Relaxed surfaces of ScGa3S6 (P-31c)

Miller indices refer to the conventional cell with roughly a = 10.6 Å, c = 6.0 Å. A slab's termination, or an adsorbate's site, needn't be the most stable one. Unless it was free, the lattice is the bulk crystal's, which may come from another functional.

A (30-31) slab (24 Ga, 48 S and 8 Sc atoms), relaxed in r2SCAN:
80
Lattice="10.6067 0 0 5.3033 20.093 0 0 0 26.7397" pbc="T T F"
S 11.406 19.4 7.35
S 7.777 2.832 7.429
S 12.11 12.491 8.194
Ga 6.825 1.08 8.359
S 11.702 8.683 8.797
Sc 10.352 17.91 8.938
S 4.015 2.293 9.061
Ga 11.193 10.737 9.157
S 2.052 5.556 9.294
S 9.677 15.482 9.441
Ga 7.816 3.54 9.538
Ga 2.59 0.608 9.581
S 8.135 18.565 9.576
Ga 10.891 13.554 9.711
S 0.733 1.716 9.953
Ga 2.158 3.418 10.055
Sc 10.619 6.954 10.137
S 6.023 4.939 10.157
S 8.3 8.095 10.396
S 9.541 11.73 10.374
S 7.272 1.491 10.566
S 9.408 4.699 10.711
S 11.875 17.945 10.91
Sc 5.185 2.791 11.336
Ga 7.634 6.049 11.296
Ga 2.796 6.001 11.437
Ga 10.664 16.017 11.493
S 4.27 7.711 11.645
S 11.918 14.158 11.723
S 12.838 10.924 11.933
S 2.983 3.89 12.202
S 4.02 0.65 12.405
S 11.552 7.089 12.451
Ga 10.559 18.853 12.524
Ga 2.459 8.776 12.589
Ga 8.105 8.78 12.555
Sc 10.596 12.116 12.684
S 6.281 10.157 12.951
S 9.406 16.952 13.144
S 8.4 13.369 13.265
S 7.51 6.724 13.474
S 6.504 3.141 13.596
S 9.629 9.936 13.789
Sc 5.314 7.977 14.055
Ga 5.351 1.24 14.216
Ga 7.805 11.313 14.185
Ga 13.451 11.317 14.151
S 4.358 13.004 14.288
S 11.89 19.443 14.334
S 12.927 16.203 14.538
S 3.073 9.169 14.806
S 3.992 5.935 15.016
S 11.64 12.382 15.095
Ga 5.246 4.076 15.247
Ga 13.114 14.092 15.302
Ga 8.276 14.044 15.444
Sc 10.725 17.302 15.404
S 4.035 2.148 15.829
S 6.502 15.394 16.029
S 8.638 18.602 16.174
S 7.61 11.998 16.344
S 6.369 8.363 16.366
Sc 5.291 13.139 16.603
S 9.887 15.154 16.583
Ga 13.752 16.675 16.685
S 15.177 18.377 16.787
Ga 5.019 6.539 17.028
S 7.775 1.528 17.164
Ga 8.094 16.553 17.202
Ga 13.32 19.485 17.159
S 6.233 4.611 17.299
S 13.858 14.537 17.446
Ga 4.717 9.356 17.582
S 11.895 17.8 17.679
Sc 5.558 2.183 17.802
S 4.208 11.41 17.943
Ga 9.085 19.013 18.381
S 3.801 7.602 18.546
S 8.133 17.261 19.311
S 4.504 0.693 19.39

A (21-31) slab (24 Ga, 48 S and 8 Sc atoms), relaxed in r2SCAN:
80
Lattice="12.1649 0 0 -1.2097 15.9051 0 0 0 25.7313" pbc="T T F"
S 10.603 12.222 7.219
S 8.351 14.956 7.406
Ga 10.518 14.311 7.566
S -0.174 8.54 7.719
S 1.136 4.878 7.976
S 5.823 12.24 7.956
Sc 8.262 12.374 8.209
Ga -0.328 6.426 8.293
Ga 4.675 14.01 8.324
S 2.478 14.177 8.372
S 3.22 2.319 8.477
S 10.245 2.729 8.487
S 6.469 0.3 8.574
S 8.174 9.809 8.578
Sc 0.661 2.651 8.808
Ga 10.129 8.679 8.925
S -0.809 15.886 8.895
Ga 10.268 0.483 9.007
Ga 4.163 0.324 9.079
S 9.706 6.344 9.083
S 6.959 3.242 10.425
Ga 9.24 2.825 10.536
S 8.889 12.765 10.627
Ga 3.207 2.636 10.767
Ga 8.506 10.442 10.777
S 9.391 0.577 11.094
Sc 6.759 0.718 11.091
S 10.392 9.274 11.187
S 0.892 2.674 11.288
S 4.172 0.702 11.397
S 0.426 6.719 11.439
S 3.696 4.722 11.504
Sc 9.949 6.749 11.596
S 7.354 6.893 11.554
S 5.166 14.067 11.62
Ga 7.031 12.824 11.929
Ga 1.439 4.773 11.973
Ga 7.489 4.643 12.133
S 6.647 10.549 12.076
S 9.767 4.208 12.249
S 4.105 7.457 13.482
Ga 6.383 7.022 13.598
S 7.226 1.116 13.656
Ga 0.268 6.892 13.759
Ga 5.631 14.746 13.802
Sc 3.923 4.917 14.135
S 7.496 13.503 14.111
S 6.518 4.772 14.177
S 10.176 6.943 14.227
S 1.281 4.946 14.293
S 9.7 10.963 14.334
S 0.815 8.991 14.444
S 3.48 2.391 14.544
Sc 7.113 10.948 14.64
S 4.481 11.088 14.638
Ga 5.366 1.223 14.954
Ga 10.665 9.029 14.964
S 3.773 14.805 15.104
Ga 4.632 8.84 15.195
S 6.913 8.424 15.306
S 4.166 5.321 16.649
Ga 3.604 11.182 16.724
Ga 9.709 11.342 16.652
Ga 3.743 2.986 16.806
S 1.307 11.684 16.836
Sc 1.046 9.015 16.923
S 5.698 1.856 17.153
S 3.627 8.936 17.244
S 7.403 11.365 17.157
S 10.652 9.346 17.255
Ga 2.036 5.239 17.438
S 10.185 13.393 17.359
Ga 7.988 13.56 17.407
Sc 4.401 15.196 17.522
S 0.571 6.787 17.755
S 6.839 15.33 17.775
S 1.881 3.126 18.012
Ga 2.144 13.259 18.165
S 4.311 12.614 18.325
S 2.059 15.348 18.513

A (3-1-21) slab (24 Ga, 48 S and 8 Sc atoms), relaxed in r2SCAN:
80
Lattice="12.1649 0 0 1.2097 15.9051 0 0 0 28.4782" pbc="T T F"
S 3.444 1.11 7.746
S 9.864 4.59 8.053
S 6.717 2.292 8.208
S 5.533 11.678 8.366
S 3.374 5.081 8.555
S 3.65 8.289 8.64
Ga 3.159 2.9 8.821
Ga 8.442 3.238 9.063
Ga 4.203 10.239 9.355
Sc 5.204 0.925 9.593
Ga 10.53 4.942 10.14
Sc 2.289 6.938 10.139
Ga 5.245 12.758 10.288
S 6.685 5.584 10.444
Ga 4.6 4.757 10.529
S 4.896 14.969 10.658
S 0.518 5.177 10.895
S 3.965 2.638 10.995
S 9.404 3.12 11.132
S 3.454 11.461 11.121
S 0.824 8.763 11.156
S 7.049 0.125 11.311
S 9.668 6.792 11.295
S 6.402 9.211 11.556
S 6.925 12.471 11.914
Ga 5.806 7.086 11.978
S 3.691 6.241 12.087
Ga 11.786 6.97 12.057
Ga 6.576 14.691 12.19
Sc 8.262 4.952 12.506
Sc 5.119 10.989 13.016
Ga 6.819 1.176 13.305
Ga 1.464 9.034 13.329
S 9.658 9.793 13.422
Ga 7.595 8.876 13.545
S 6.511 3.398 13.678
S 6.969 6.737 13.942
S 12.441 7.243 14.217
S 3.563 9.208 14.182
S 6.288 15.788 14.167
S 10.004 4.357 14.311
S 12.729 10.937 14.296
S 3.851 12.902 14.261
S 9.323 13.408 14.536
S 8.571 0.842 14.8
Ga 8.696 11.269 14.934
S 6.633 10.352 15.056
Ga 2.662 11.112 15.149
Ga 8.263 3.064 15.173
Sc 11.173 9.157 15.463
Sc 8.03 15.193 15.972
Ga 9.716 5.454 16.288
Ga 4.505 13.175 16.421
S 12.6 13.904 16.391
Ga 10.486 13.059 16.5
S 9.366 7.674 16.564
S 9.89 10.935 16.922
S 8.033 4.115 17.167
S 6.623 13.354 17.184
S 5.678 1.12 17.347
S 3.303 11.382 17.322
S 0.672 8.684 17.358
S 11.117 1.602 17.484
S 3.609 14.968 17.583
S 11.396 5.176 17.82
Ga 11.691 15.388 17.949
S 9.607 14.561 18.034
Ga 11.046 7.387 18.19
Sc 1.838 13.207 18.34
Ga 5.762 15.203 18.338
Sc 9.878 3.315 18.886
Ga 12.088 9.906 19.123
Ga 6.639 1.002 19.416
Ga 11.923 1.34 19.657
S 12.641 11.856 19.838
S 12.918 15.064 19.924
S 10.759 8.467 20.113
S 8.365 1.948 20.27
S 6.428 15.555 20.425
S 11.637 3.13 20.733

A (10-10) slab (24 Ga, 48 S and 8 Sc atoms), relaxed in r2SCAN with the first 42 atoms held:
80
Lattice="10.6067 0 0 0 11.9136 0 0 0 33.2713" pbc="T T F"
Sc 5.303 1.489 11.721
Sc 5.303 7.446 11.721
S 9.621 3.104 12.784
S 0.986 5.831 12.784
S 9.621 9.061 12.784
S 0.986 11.788 12.784
Ga 2.836 4.468 13.145
Ga 7.771 4.468 13.145
Ga 2.836 10.424 13.145
Ga 7.771 10.424 13.145
Ga 2.467 1.489 13.358
Ga 8.139 1.489 13.358
Ga 2.467 7.446 13.358
Ga 8.139 7.446 13.358
S 4.318 0.125 13.72
S 6.289 2.853 13.72
S 4.318 6.082 13.72
S 6.289 8.81 13.72
Sc 0 4.468 14.783
Sc 0 10.424 14.783
S 2.224 3.104 14.929
S 8.383 5.831 14.929
S 2.224 9.061 14.929
S 8.383 11.788 14.929
S 9.368 3.104 16.636
S 1.238 5.831 16.636
S 9.368 9.061 16.636
S 1.238 11.788 16.636
Ga 0 1.489 17.632
Ga 0 7.446 17.632
Ga 0 4.468 18.057
Ga 0 10.424 18.057
S 9.368 0.125 19.054
S 1.238 2.853 19.054
S 9.368 6.082 19.054
S 1.238 8.81 19.054
S 2.224 0.125 20.761
S 8.383 2.853 20.761
S 2.224 6.082 20.761
S 8.383 8.81 20.761
Sc 0 1.489 20.907
Sc 0 7.446 20.907
S 3.918 3.019 7.547
S 6.688 11.873 7.547
Ga 5.303 7.446 7.988
Ga 5.303 1.489 8.404
Ga 4.615 4.131 9.298
Ga 5.992 10.761 9.298
S 4.189 0.029 9.946
S 6.418 2.949 9.946
S 4.074 6.165 9.859
S 6.533 8.727 9.859
S 7.545 0.109 11.553
S 3.062 2.87 11.553
S 7.534 6.079 11.583
S 3.072 8.813 11.583
S 6.343 5.934 21.796
S 4.263 8.958 21.796
S 4.331 3.09 22.096
S 6.276 11.802 22.096
Ga 2.438 4.409 22.291
Ga 8.139 4.508 22.278
Ga 2.468 10.384 22.278
Ga 8.168 10.483 22.291
Ga 2.876 1.427 22.587
Ga 7.731 1.551 22.587
Ga 2.795 7.399 22.592
Ga 7.811 7.493 22.592
S 9.611 0.201 22.922
S 0.995 2.778 22.922
S 9.629 6.086 22.916
S 0.978 8.807 22.916
Sc 5.37 4.891 23.852
Sc 5.237 10.001 23.852
S 7.419 3.258 24.105
S 2.95 5.726 24.104
S 7.657 9.166 24.104
S 3.188 11.634 24.105
S 5.963 6.642 25.463
S 4.644 8.25 25.463
